Relaxed structures from a DFT study of Hf(OEt)4 adsorbed on TiN(111), with a full layer of O in the places of the next N

They can include metastable forms and reference structures, such as a clean host or a free molecule. Learned potentials proposed many of the starting structures, and made any amorphous part.

A slab (C8H20HfN57O42Ti76), relaxed in r2SCAN+rVV10 with the first 76 atoms held:
204
Lattice="13.0203 0 0 -6.5102 11.2759 0 0 0 33" pbc="T T F"
O 1.713 0.198 5
O 6.853 0.791 5
O 11.992 1.385 5
O 4.112 1.978 5
O 9.251 2.572 5
O 1.371 3.165 5
O 6.51 3.759 5
O -1.371 4.352 5
O 3.769 4.946 5
O 8.909 5.539 5
O 1.028 6.133 5
O 6.168 6.726 5
O -1.713 7.319 5
O 3.426 7.913 5
O -4.454 8.506 5
O 0.685 9.1 5
O 5.825 9.693 5
O -2.056 10.287 5
O 3.084 10.88 5
Ti 3.426 0.396 5.95
Ti 8.566 0.989 5.95
Ti 0.685 1.583 5.95
Ti 5.825 2.176 5.95
Ti 10.964 2.769 5.95
Ti 3.084 3.363 5.95
Ti 8.223 3.957 5.95
Ti 0.343 4.55 5.95
Ti 5.482 5.143 5.95
Ti -2.398 5.737 5.95
Ti 2.741 6.33 5.95
Ti 7.881 6.924 5.95
Ti 0 7.517 5.95
Ti 5.14 8.111 5.95
Ti -2.741 8.704 5.95
Ti 2.398 9.298 5.95
Ti -5.482 9.891 5.95
Ti -0.343 10.485 5.95
Ti 4.797 11.078 5.95
N 0 0 7.17
N 5.14 0.594 7.17
N 10.279 1.187 7.17
N 2.398 1.78 7.17
N 7.538 2.374 7.17
N -0.343 2.967 7.17
N 4.797 3.561 7.17
N 9.937 4.154 7.17
N 2.056 4.748 7.17
N 7.195 5.341 7.17
N -0.685 5.935 7.17
N 4.454 6.528 7.17
N -3.426 7.122 7.17
N 1.713 7.715 7.17
N 6.853 8.309 7.17
N -1.028 8.902 7.17
N 4.112 9.495 7.17
N -3.769 10.089 7.17
N 1.371 10.682 7.17
Ti 1.713 0.198 8.389
Ti 6.853 0.791 8.389
Ti 11.992 1.385 8.389
Ti 4.112 1.978 8.389
Ti 9.251 2.572 8.389
Ti 1.371 3.165 8.389
Ti 6.51 3.759 8.389
Ti -1.371 4.352 8.389
Ti 3.769 4.946 8.389
Ti 8.909 5.539 8.389
Ti 1.028 6.133 8.389
Ti 6.168 6.726 8.389
Ti -1.713 7.319 8.389
Ti 3.426 7.913 8.389
Ti -4.454 8.506 8.389
Ti 0.685 9.1 8.389
Ti 5.825 9.693 8.389
Ti -2.056 10.287 8.389
Ti 3.084 10.88 8.389
N 3.432 0.399 9.609
N 8.563 0.998 9.607
N 0.683 1.587 9.615
N 5.833 2.187 9.606
N 10.956 2.771 9.61
N 3.067 3.359 9.598
N 8.224 3.956 9.605
N 0.341 4.548 9.608
N 5.487 5.146 9.614
N -2.404 5.73 9.613
N 2.743 6.332 9.617
N 7.879 6.914 9.61
N -0.006 7.509 9.607
N 5.138 8.109 9.61
N -2.734 8.718 9.596
N 2.4 9.299 9.61
N -5.479 9.884 9.617
N -0.341 10.485 9.602
N 4.813 11.062 9.6
Ti 5.163 0.619 10.802
Ti 10.299 1.143 10.781
Ti 2.404 1.768 10.829
Ti -0.373 2.975 10.823
Ti 4.754 3.556 10.788
Ti 2.047 4.745 10.811
Ti -0.7 5.915 10.826
Ti 4.467 6.524 10.837
Ti -3.417 7.159 10.774
Ti 1.702 7.725 10.811
Ti 6.857 8.281 10.822
Ti -1.02 8.915 10.82
Ti 4.112 9.49 10.832
Ti -3.757 10.101 10.827
Ti 1.372 10.697 10.817
Ti -6.498 11.274 10.81
Ti 7.554 2.416 10.865
Ti 9.896 4.146 10.872
Ti 7.222 5.305 10.872
N 6.855 0.794 12.029
N 9.282 2.531 12.009
N 6.469 3.757 12.016
N 8.931 5.594 12.006
N -2.065 10.293 12.047
N 1.716 0.197 12.072
N 11.992 1.371 12.053
N 4.111 1.98 12.057
N 1.364 3.162 12.062
N -1.369 4.346 12.057
N 3.765 4.935 12.059
N 1.024 6.13 12.062
N 6.164 6.729 12.065
N -1.724 7.32 12.05
N 3.426 7.912 12.071
N -4.444 8.5 12.059
N 0.694 9.086 12.05
N 5.828 9.684 12.065
N 3.089 10.88 12.055
Ti 8.597 1.015 13.183
Ti 5.835 2.216 13.182
Ti 10.92 2.776 13.228
Ti 5.533 5.11 13.235
Ti -2.449 5.7 13.22
Ti 7.89 6.865 13.236
Ti -0.355 10.454 13.202
Ti 3.458 0.381 13.301
Ti 0.704 1.583 13.32
Ti 3.126 3.38 13.332
Ti 0.314 4.537 13.334
Ti 2.75 6.336 13.304
Ti -0.003 7.497 13.316
Ti -2.765 8.643 13.342
Ti 2.378 9.303 13.284
Ti -5.482 9.889 13.296
Ti 4.777 11.103 13.327
Ti 5.157 8.093 13.366
O 13.016 -0.001 14.23
O 10.274 1.191 14.226
O 2.41 1.783 14.228
O -0.345 2.954 14.22
O 4.807 3.554 14.234
O 2.048 4.739 14.226
O -0.689 5.932 14.221
O 4.449 6.527 14.224
O -3.431 7.105 14.245
O 1.695 7.714 14.238
O 6.855 8.31 14.222
O -1.041 8.889 14.2
O 4.114 9.497 14.23
O -3.751 10.078 14.228
O 5.237 0.592 14.299
O 9.924 4.137 14.337
O 1.303 10.748 14.293
O 7.493 2.242 14.442
O 7.187 5.338 14.357
Ti 8.215 3.926 14.987
Hf 6.791 0.625 16.052
H 10.453 0.09 16.491
H -2.914 9.353 16.526
H 3.26 2.422 16.56
H 2.45 9.346 16.613
O 8.33 4.028 16.724
H -0.648 8.284 16.674
H 5.192 3.993 16.806
O -0.429 10.306 16.793
O 8.55 0.742 16.854
O 5.891 2.077 16.903
H 10.667 2.685 16.881
H -2.062 4.415 17.141
C 9.677 0.004 17.262
C -0.929 9.115 17.332
C 5.104 3.102 17.441
C 3.652 2.682 17.544
C -2.434 9.176 17.49
C 2.843 9.82 17.515
C 10.531 3.512 17.581
H 3.744 9.281 17.815
C 9.065 3.703 17.898
H -2.814 8.236 17.896
H 3.046 3.493 17.954
H 10.079 0.462 18.176
H 3.552 1.81 18.194
H -2.716 9.986 18.166
H 8.622 2.789 18.301
H -0.448 8.942 18.304
H 2.096 9.722 18.305
H 5.499 3.367 18.431
H 11.078 3.28 18.496
H 8.909 4.524 18.604

The free adsorbate (C8H20HfO4), relaxed in r2SCAN+rVV10:
33
C8H20HfO4
Hf -0.073 0.462 -0.121
C 2.156 3.6 -0.488
C 1.37 2.991 -1.633
O 0.666 1.855 -1.221
H 2.695 4.49 -0.819
H 1.485 3.883 0.326
H 2.88 2.882 -0.099
H 0.66 3.724 -2.035
H 2.047 2.714 -2.45
C 0.031 -3.262 -1.575
C 1.183 -2.465 -0.995
O 0.761 -1.206 -0.558
H -0.4 -2.739 -2.43
H -0.752 -3.398 -0.827
H 0.371 -4.245 -1.906
H 1.971 -2.338 -1.748
H 1.627 -3.005 -0.149
C 1.515 -0.585 3.216
C 0.757 0.716 3.035
O 0.282 0.852 1.726
H 0.865 -1.436 3.003
H 2.366 -0.628 2.535
H 1.883 -0.679 4.24
H 1.409 1.568 3.266
H -0.091 0.76 3.729
C -3.649 -1.3 -0.89
C -3.333 0.16 -0.626
O -1.967 0.349 -0.404
H -3.106 -1.655 -1.767
H -3.357 -1.913 -0.035
H -4.718 -1.437 -1.065
H -3.646 0.773 -1.481
H -3.891 0.514 0.249

A slab (C8H20HfN57O42Ti76), relaxed in rev-vdW-DF2 with the first 76 atoms held:
204
Lattice="13.0385 0 0 -6.5193 11.2917 0 0 0 33.0462" pbc="T T F"
O 1.715 0.198 5.007
O 6.863 0.792 5.007
O 12.009 1.387 5.007
O 4.118 1.981 5.007
O 9.264 2.576 5.007
O 1.373 3.169 5.007
O 6.519 3.764 5.007
O -1.373 4.358 5.007
O 3.774 4.953 5.007
O 8.921 5.547 5.007
O 1.029 6.142 5.007
O 6.177 6.735 5.007
O -1.715 7.329 5.007
O 3.431 7.924 5.007
O -4.46 8.518 5.007
O 0.686 9.113 5.007
O 5.833 9.707 5.007
O -2.059 10.301 5.007
O 3.088 10.895 5.007
Ti 3.431 0.397 5.958
Ti 8.578 0.99 5.958
Ti 0.686 1.585 5.958
Ti 5.833 2.179 5.958
Ti 10.979 2.773 5.958
Ti 3.088 3.368 5.958
Ti 8.234 3.962 5.958
Ti 0.344 4.556 5.958
Ti 5.49 5.15 5.958
Ti -2.401 5.745 5.958
Ti 2.745 6.339 5.958
Ti 7.892 6.934 5.958
Ti 0 7.527 5.958
Ti 5.147 8.122 5.958
Ti -2.745 8.716 5.958
Ti 2.401 9.311 5.958
Ti -5.49 9.905 5.958
Ti -0.344 10.5 5.958
Ti 4.804 11.094 5.958
N 0 0 7.18
N 5.147 0.595 7.18
N 10.293 1.189 7.18
N 2.401 1.782 7.18
N 7.549 2.377 7.18
N -0.344 2.971 7.18
N 4.804 3.566 7.18
N 9.951 4.16 7.18
N 2.059 4.755 7.18
N 7.205 5.348 7.18
N -0.686 5.943 7.18
N 4.46 6.537 7.18
N -3.431 7.132 7.18
N 1.715 7.726 7.18
N 6.863 8.321 7.18
N -1.029 8.915 7.18
N 4.118 9.508 7.18
N -3.774 10.103 7.18
N 1.373 10.697 7.18
Ti 1.715 0.198 8.401
Ti 6.863 0.792 8.401
Ti 12.009 1.387 8.401
Ti 4.118 1.981 8.401
Ti 9.264 2.576 8.401
Ti 1.373 3.169 8.401
Ti 6.519 3.764 8.401
Ti -1.373 4.358 8.401
Ti 3.774 4.953 8.401
Ti 8.921 5.547 8.401
Ti 1.029 6.142 8.401
Ti 6.177 6.735 8.401
Ti -1.715 7.329 8.401
Ti 3.431 7.924 8.401
Ti -4.46 8.518 8.401
Ti 0.686 9.113 8.401
Ti 5.833 9.707 8.401
Ti -2.059 10.301 8.401
Ti 3.088 10.895 8.401
N 3.433 0.398 9.617
N 8.586 0.98 9.611
N 0.694 1.587 9.622
N 5.829 2.188 9.627
N 10.977 2.779 9.624
N 3.098 3.375 9.625
N 8.224 3.965 9.624
N 0.331 4.554 9.612
N 5.489 5.148 9.625
N -2.403 5.744 9.619
N 2.753 6.337 9.626
N 7.886 6.925 9.624
N 0.005 7.525 9.622
N 5.147 8.111 9.622
N -2.748 8.711 9.62
N 2.401 9.309 9.62
N -5.483 9.92 9.608
N -0.345 10.504 9.623
N 4.8 11.088 9.622
Ti 13.034 0.004 10.825
Ti 5.144 0.609 10.84
Ti 10.299 1.19 10.827
Ti 2.424 1.801 10.832
Ti 7.566 2.345 10.808
Ti -0.343 2.965 10.829
Ti 9.925 4.167 10.833
Ti 2.026 4.748 10.811
Ti -0.692 5.94 10.83
Ti -3.442 7.12 10.838
Ti 1.727 7.719 10.842
Ti 6.876 8.354 10.797
Ti -1.03 8.912 10.807
Ti 4.122 9.485 10.829
Ti -3.77 10.108 10.828
Ti 1.377 10.691 10.832
Ti 4.818 3.601 10.898
Ti 7.168 5.342 10.883
Ti 4.484 6.505 10.885
N 6.195 6.776 12.036
N 1.717 0.198 12.065
N 6.872 0.794 12.066
N 12.006 1.386 12.069
N 4.117 1.976 12.071
N 9.261 2.563 12.067
N 1.368 3.176 12.067
N 6.531 3.736 12.062
N -1.379 4.357 12.072
N 3.749 4.943 12.065
N 8.929 5.545 12.064
N 1.026 6.129 12.069
N -1.717 7.329 12.07
N 3.428 7.928 12.067
N -4.464 8.528 12.061
N 0.688 9.105 12.068
N 5.843 9.71 12.063
N -2.059 10.296 12.064
N 3.09 10.889 12.071
Ti 5.854 2.179 13.243
Ti 3.083 3.383 13.243
Ti 8.207 3.952 13.232
Ti 2.763 6.307 13.239
Ti 7.866 6.938 13.22
Ti 5.171 8.104 13.227
Ti 3.441 0.415 13.329
Ti 8.56 1.011 13.347
Ti 0.694 1.576 13.297
Ti 10.981 2.78 13.314
Ti 0.376 4.564 13.345
Ti 0.008 7.528 13.311
Ti -2.741 8.707 13.311
Ti -5.498 9.873 13.341
Ti -0.348 10.492 13.287
Ti 4.801 11.089 13.31
Ti -2.431 5.737 13.351
Ti 2.426 9.285 13.352
O 5.14 0.572 14.238
O 2.392 1.761 14.24
O -0.344 2.97 14.25
O -3.426 7.135 14.246
O 1.71 7.729 14.248
O 4.118 9.514 14.247
O 1.379 10.691 14.248
O 10.291 1.186 14.253
O 7.549 2.376 14.273
O 9.955 4.157 14.251
O 2.058 4.751 14.274
O -0.694 5.937 14.251
O 6.863 8.315 14.265
O -1.03 8.912 14.253
O -3.775 10.105 14.253
O -6.517 11.288 14.25
O 7.262 5.368 14.37
O 4.44 6.589 14.381
O 4.756 3.445 14.55
Ti 5.494 5.144 14.712
H 0.253 11.177 16.326
H 0.825 2.7 16.364
H 1.725 0.339 16.521
H -2.168 10.45 16.504
O 5.5 4.964 16.6
H 8.186 5.305 16.868
H 6.217 6.888 16.927
O 5.66 1.447 17.042
O 2.761 2.765 17.022
Hf 4.635 3.04 17.119
C 6.156 0.132 17.204
C 1.421 2.364 17.227
C 1.316 0.858 17.399
C -1.492 10.421 17.37
H 0.261 0.563 17.508
C 6.194 5.923 17.459
H -1.084 9.402 17.45
C 7.588 5.43 17.781
H 6.82 0.12 18.087
H 1.036 2.886 18.122
H 1.868 0.527 18.292
H 7.546 4.471 18.318
H -2.078 10.636 18.278
H 5.573 6.031 18.36
H 8.095 6.165 18.424
O 4.871 3.537 18.96
H 6.874 2.024 19.968
H 5.33 1.171 20.216
C 5.18 3.332 20.318
C 5.935 2.03 20.54
H 5.785 4.187 20.674
H 4.24 3.334 20.901
H 6.175 1.905 21.606

A slab (C8H20HfN57O42Ti76), relaxed in vdW-DF2 with the first 76 atoms held:
204
Lattice="13.3432 0 0 -6.6716 11.5556 0 0 0 33.8184" pbc="T T F"
O 1.756 0.203 5.124
O 7.023 0.811 5.124
O 12.289 1.419 5.124
O 4.214 2.027 5.124
O 9.48 2.636 5.124
O 1.405 3.243 5.124
O 6.671 3.852 5.124
O -1.405 4.46 5.124
O 3.862 5.069 5.124
O 9.13 5.676 5.124
O 1.054 6.285 5.124
O 6.321 6.893 5.124
O -1.756 7.5 5.124
O 3.511 8.109 5.124
O -4.564 8.717 5.124
O 0.702 9.326 5.124
O 5.97 9.933 5.124
O -2.107 10.542 5.124
O 3.16 11.15 5.124
Ti 3.511 0.406 6.098
Ti 8.778 1.014 6.098
Ti 0.702 1.622 6.098
Ti 5.97 2.23 6.098
Ti 11.236 2.838 6.098
Ti 3.16 3.446 6.098
Ti 8.427 4.055 6.098
Ti 0.351 4.663 6.098
Ti 5.618 5.271 6.098
Ti -2.457 5.879 6.098
Ti 2.809 6.487 6.098
Ti 8.076 7.096 6.098
Ti 0 7.703 6.098
Ti 5.267 8.312 6.098
Ti -2.809 8.92 6.098
Ti 2.458 9.529 6.098
Ti -5.618 10.136 6.098
Ti -0.352 10.745 6.098
Ti 4.916 11.353 6.098
N 0 0 7.348
N 5.268 0.609 7.348
N 10.534 1.216 7.348
N 2.458 1.824 7.348
N 7.725 2.433 7.348
N -0.352 3.041 7.348
N 4.916 3.649 7.348
N 10.183 4.257 7.348
N 2.107 4.866 7.348
N 7.373 5.473 7.348
N -0.702 6.082 7.348
N 4.564 6.69 7.348
N -3.511 7.299 7.348
N 1.756 7.906 7.348
N 7.023 8.515 7.348
N -1.054 9.123 7.348
N 4.214 9.73 7.348
N -3.862 10.339 7.348
N 1.405 10.947 7.348
Ti 1.756 0.203 8.597
Ti 7.023 0.811 8.597
Ti 12.289 1.419 8.597
Ti 4.214 2.027 8.597
Ti 9.48 2.636 8.597
Ti 1.405 3.243 8.597
Ti 6.671 3.852 8.597
Ti -1.405 4.46 8.597
Ti 3.862 5.069 8.597
Ti 9.13 5.676 8.597
Ti 1.054 6.285 8.597
Ti 6.321 6.893 8.597
Ti -1.756 7.5 8.597
Ti 3.511 8.109 8.597
Ti -4.564 8.717 8.597
Ti 0.702 9.326 8.597
Ti 5.97 9.933 8.597
Ti -2.107 10.542 8.597
Ti 3.16 11.15 8.597
N 3.512 0.406 9.843
N 8.791 0.998 9.836
N 0.711 1.624 9.849
N 5.964 2.237 9.849
N 3.169 3.455 9.848
N 8.417 4.057 9.848
N 0.332 4.659 9.837
N 5.617 5.27 9.845
N -2.46 5.88 9.845
N 5.268 8.302 9.848
N -2.817 8.915 9.849
N 2.458 9.525 9.845
N -5.611 10.155 9.835
N -0.351 10.751 9.849
N 11.23 2.845 9.85
N 2.816 6.488 9.851
N 8.072 7.089 9.85
N 0.006 7.7 9.851
N 4.913 11.344 9.851
Ti 7.748 2.388 11.048
Ti 7.041 8.561 11.049
Ti -1.058 9.123 11.043
Ti 13.335 0.009 11.087
Ti 5.26 0.627 11.096
Ti 10.546 1.221 11.085
Ti 2.49 1.85 11.081
Ti -0.357 3.028 11.086
Ti 10.145 4.274 11.087
Ti 2.057 4.863 11.053
Ti -0.718 6.079 11.09
Ti -3.525 7.282 11.099
Ti 1.77 7.904 11.105
Ti 4.216 9.693 11.085
Ti -3.858 10.354 11.094
Ti 1.416 10.935 11.091
Ti 4.936 3.702 11.159
Ti 7.319 5.467 11.15
Ti 4.6 6.646 11.152
N 1.762 0.211 12.346
N 7.038 0.817 12.344
N 4.212 2.022 12.349
N 9.472 2.622 12.347
N 1.399 3.257 12.346
N 6.707 3.799 12.304
N 3.802 5.061 12.309
N 6.347 6.952 12.3
N -1.759 7.505 12.35
N -4.576 8.729 12.35
N 0.701 9.318 12.347
N -2.104 10.539 12.345
N 12.287 1.419 12.353
N -1.42 4.46 12.35
N 9.137 5.674 12.352
N 1.051 6.268 12.351
N 3.508 8.114 12.356
N 5.986 9.931 12.35
N 3.165 11.137 12.35
Ti 5.98 2.257 13.536
Ti 3.181 3.474 13.536
Ti 8.385 4.053 13.528
Ti 2.849 6.454 13.538
Ti 8.037 7.079 13.523
Ti 5.287 8.273 13.534
Ti 0.709 1.61 13.596
Ti 11.254 2.838 13.623
Ti 0.009 7.713 13.615
Ti -2.797 8.904 13.622
Ti -0.366 10.734 13.585
Ti 4.918 11.355 13.606
Ti 3.522 0.442 13.689
Ti 8.751 1.051 13.699
Ti 0.407 4.675 13.692
Ti -2.494 5.858 13.717
Ti 2.494 9.504 13.725
Ti -5.634 10.084 13.711
O 5.26 0.598 14.554
O 10.52 1.214 14.563
O 2.46 1.816 14.559
O 7.723 2.427 14.588
O -0.345 3.051 14.565
O 10.185 4.258 14.568
O 2.106 4.862 14.591
O -0.715 6.072 14.562
O -3.502 7.294 14.562
O 1.75 7.919 14.56
O 7.026 8.509 14.594
O -1.055 9.122 14.565
O 4.209 9.734 14.567
O -3.864 10.351 14.567
O 1.415 10.944 14.563
O -6.659 11.546 14.565
O 7.374 5.475 14.703
O 4.569 6.693 14.72
O 4.909 3.627 14.765
Ti 5.622 5.265 15.227
H 6.975 0.427 16.647
H 1.295 3.082 16.662
H 2.113 0.712 16.983
H -2.045 11.094 16.959
O 5.688 5.099 17.199
H 8.417 5.443 17.211
H 6.463 7.047 17.287
H 0.446 0.907 17.535
H -0.83 9.935 17.51
C 6.484 0.438 17.62
C 1.618 2.718 17.637
C 1.482 1.198 17.729
C -1.269 10.917 17.705
O 5.922 1.758 17.809
O 2.992 3.13 17.821
C 6.491 6.153 17.914
Hf 4.878 3.333 18.137
C 7.916 5.673 18.152
H 7.245 0.295 18.393
H 1.02 3.215 18.407
H 1.767 0.842 18.723
H 8.478 6.465 18.653
H -1.728 10.905 18.698
H 7.929 4.787 18.792
H 5.957 6.357 18.842
O 5.162 3.818 20.003
H 7.447 2.575 20.823
H 6.09 1.459 21.039
C 6.555 2.372 21.419
C 5.577 3.548 21.351
H 6.043 4.458 21.742
H 4.684 3.345 21.951
H 6.862 2.198 22.454

A slab (C8H20HfN57O42Ti76), relaxed in rev-vdW-DF2 with the first 76 atoms held:
204
Lattice="13.0385 0 0 -6.5193 11.2917 0 0 0 33.0462" pbc="T T F"
O 1.715 0.198 5.007
O 6.863 0.792 5.007
O 12.009 1.387 5.007
O 4.118 1.981 5.007
O 9.264 2.576 5.007
O 1.373 3.169 5.007
O 6.519 3.764 5.007
O -1.373 4.358 5.007
O 3.774 4.953 5.007
O 8.921 5.547 5.007
O 1.029 6.142 5.007
O 6.177 6.735 5.007
O -1.715 7.329 5.007
O 3.431 7.924 5.007
O -4.46 8.518 5.007
O 0.686 9.113 5.007
O 5.833 9.707 5.007
O -2.059 10.301 5.007
O 3.088 10.895 5.007
Ti 3.431 0.397 5.958
Ti 8.578 0.99 5.958
Ti 0.686 1.585 5.958
Ti 5.833 2.179 5.958
Ti 10.979 2.773 5.958
Ti 3.088 3.368 5.958
Ti 8.234 3.962 5.958
Ti 0.344 4.556 5.958
Ti 5.49 5.15 5.958
Ti -2.401 5.745 5.958
Ti 2.745 6.339 5.958
Ti 7.892 6.934 5.958
Ti 0 7.527 5.958
Ti 5.147 8.122 5.958
Ti -2.745 8.716 5.958
Ti 2.401 9.311 5.958
Ti -5.49 9.905 5.958
Ti -0.344 10.5 5.958
Ti 4.804 11.094 5.958
N 0 0 7.18
N 5.147 0.595 7.18
N 10.293 1.189 7.18
N 2.401 1.782 7.18
N 7.549 2.377 7.18
N -0.344 2.971 7.18
N 4.804 3.566 7.18
N 9.951 4.16 7.18
N 2.059 4.755 7.18
N 7.205 5.348 7.18
N -0.686 5.943 7.18
N 4.46 6.537 7.18
N -3.431 7.132 7.18
N 1.715 7.726 7.18
N 6.863 8.321 7.18
N -1.029 8.915 7.18
N 4.118 9.508 7.18
N -3.774 10.103 7.18
N 1.373 10.697 7.18
Ti 1.715 0.198 8.401
Ti 6.863 0.792 8.401
Ti 12.009 1.387 8.401
Ti 4.118 1.981 8.401
Ti 9.264 2.576 8.401
Ti 1.373 3.169 8.401
Ti 6.519 3.764 8.401
Ti -1.373 4.358 8.401
Ti 3.774 4.953 8.401
Ti 8.921 5.547 8.401
Ti 1.029 6.142 8.401
Ti 6.177 6.735 8.401
Ti -1.715 7.329 8.401
Ti 3.431 7.924 8.401
Ti -4.46 8.518 8.401
Ti 0.686 9.113 8.401
Ti 5.833 9.707 8.401
Ti -2.059 10.301 8.401
Ti 3.088 10.895 8.401
N 3.436 0.399 9.622
N 8.575 0.999 9.62
N 0.685 1.589 9.628
N 5.841 2.189 9.619
N 10.971 2.775 9.623
N 3.071 3.364 9.612
N 8.235 3.962 9.619
N 0.342 4.555 9.621
N 5.494 5.153 9.627
N -2.407 5.738 9.625
N 2.747 6.341 9.629
N 7.89 6.925 9.622
N -0.005 7.52 9.62
N 5.145 8.121 9.624
N -2.738 8.73 9.608
N 2.403 9.313 9.623
N -5.487 9.899 9.629
N -0.341 10.5 9.616
N 4.819 11.078 9.613
Ti 5.167 0.617 10.822
Ti 10.313 1.148 10.798
Ti 2.407 1.773 10.844
Ti -0.369 2.977 10.838
Ti 4.763 3.561 10.804
Ti 2.05 4.752 10.828
Ti -0.699 5.926 10.84
Ti 4.472 6.533 10.849
Ti -3.422 7.167 10.791
Ti 1.707 7.735 10.828
Ti 6.866 8.297 10.837
Ti -1.023 8.925 10.834
Ti 4.117 9.504 10.847
Ti -3.764 10.113 10.841
Ti 1.374 10.71 10.833
Ti -6.51 11.29 10.828
Ti 7.563 2.416 10.878
Ti 9.912 4.152 10.883
Ti 7.229 5.316 10.883
N 6.865 0.796 12.045
N 9.291 2.54 12.028
N 6.483 3.763 12.035
N 8.941 5.597 12.024
N 1.719 0.197 12.086
N 12.009 1.376 12.069
N 4.117 1.983 12.072
N 1.367 3.167 12.078
N -1.372 4.353 12.071
N 3.771 4.944 12.072
N 1.027 6.137 12.077
N 6.173 6.738 12.078
N -1.726 7.328 12.064
N 3.431 7.924 12.086
N -4.453 8.513 12.072
N 0.695 9.099 12.064
N 5.836 9.699 12.08
N -2.068 10.306 12.062
N 3.092 10.896 12.069
Ti 8.608 1.017 13.204
Ti 5.842 2.219 13.202
Ti 10.935 2.776 13.246
Ti -2.451 5.714 13.238
Ti -0.353 10.471 13.219
Ti 3.464 0.383 13.319
Ti 0.703 1.588 13.337
Ti 3.127 3.381 13.343
Ti 5.536 5.117 13.253
Ti 2.753 6.345 13.323
Ti 7.904 6.879 13.253
Ti -0.003 7.509 13.329
Ti -2.765 8.663 13.349
Ti 2.381 9.319 13.304
Ti -5.49 9.901 13.318
Ti 4.785 11.116 13.338
Ti 0.315 4.545 13.35
Ti 5.162 8.106 13.378
O -0.347 2.96 14.248
O -0.691 5.941 14.248
O 6.865 8.322 14.25
O -1.041 8.902 14.226
O 13.036 0 14.258
O 5.239 0.59 14.324
O 10.287 1.194 14.253
O 2.414 1.783 14.257
O 4.815 3.561 14.259
O 2.052 4.747 14.254
O 4.455 6.536 14.251
O -3.436 7.115 14.268
O 1.7 7.727 14.264
O 4.118 9.511 14.257
O -3.757 10.094 14.257
O 1.307 10.759 14.321
O 9.938 4.144 14.361
O 7.196 5.35 14.377
O 7.501 2.244 14.476
Ti 8.226 3.935 15.018
Hf 6.792 0.616 16.104
H 10.493 0.199 16.587
H -2.948 9.358 16.624
H 3.159 2.001 16.706
H -0.67 8.268 16.7
H 2.584 9.384 16.7
O 8.343 4.053 16.762
O -0.433 10.297 16.833
O 8.546 0.757 16.931
H 4.859 3.848 16.867
O 5.85 2.056 16.953
H 10.81 2.94 17.037
H -2.126 4.704 17.29
C 9.708 0.074 17.356
C -0.931 9.1 17.379
C 4.928 2.956 17.517
C -2.437 9.165 17.578
C 2.938 9.887 17.612
C 3.556 2.321 17.681
C 10.553 3.76 17.723
H 3.869 9.396 17.933
C 9.056 3.808 17.972
H -2.809 8.211 17.984
H 2.851 3.042 18.121
H 10.079 0.558 18.28
H 3.613 1.441 18.339
H -0.421 8.914 18.342
H -2.702 9.97 18.28
H 8.681 2.852 18.371
H 2.181 9.751 18.398
H 5.318 3.292 18.497
H -1.96 3.591 18.674
H 8.788 4.618 18.67
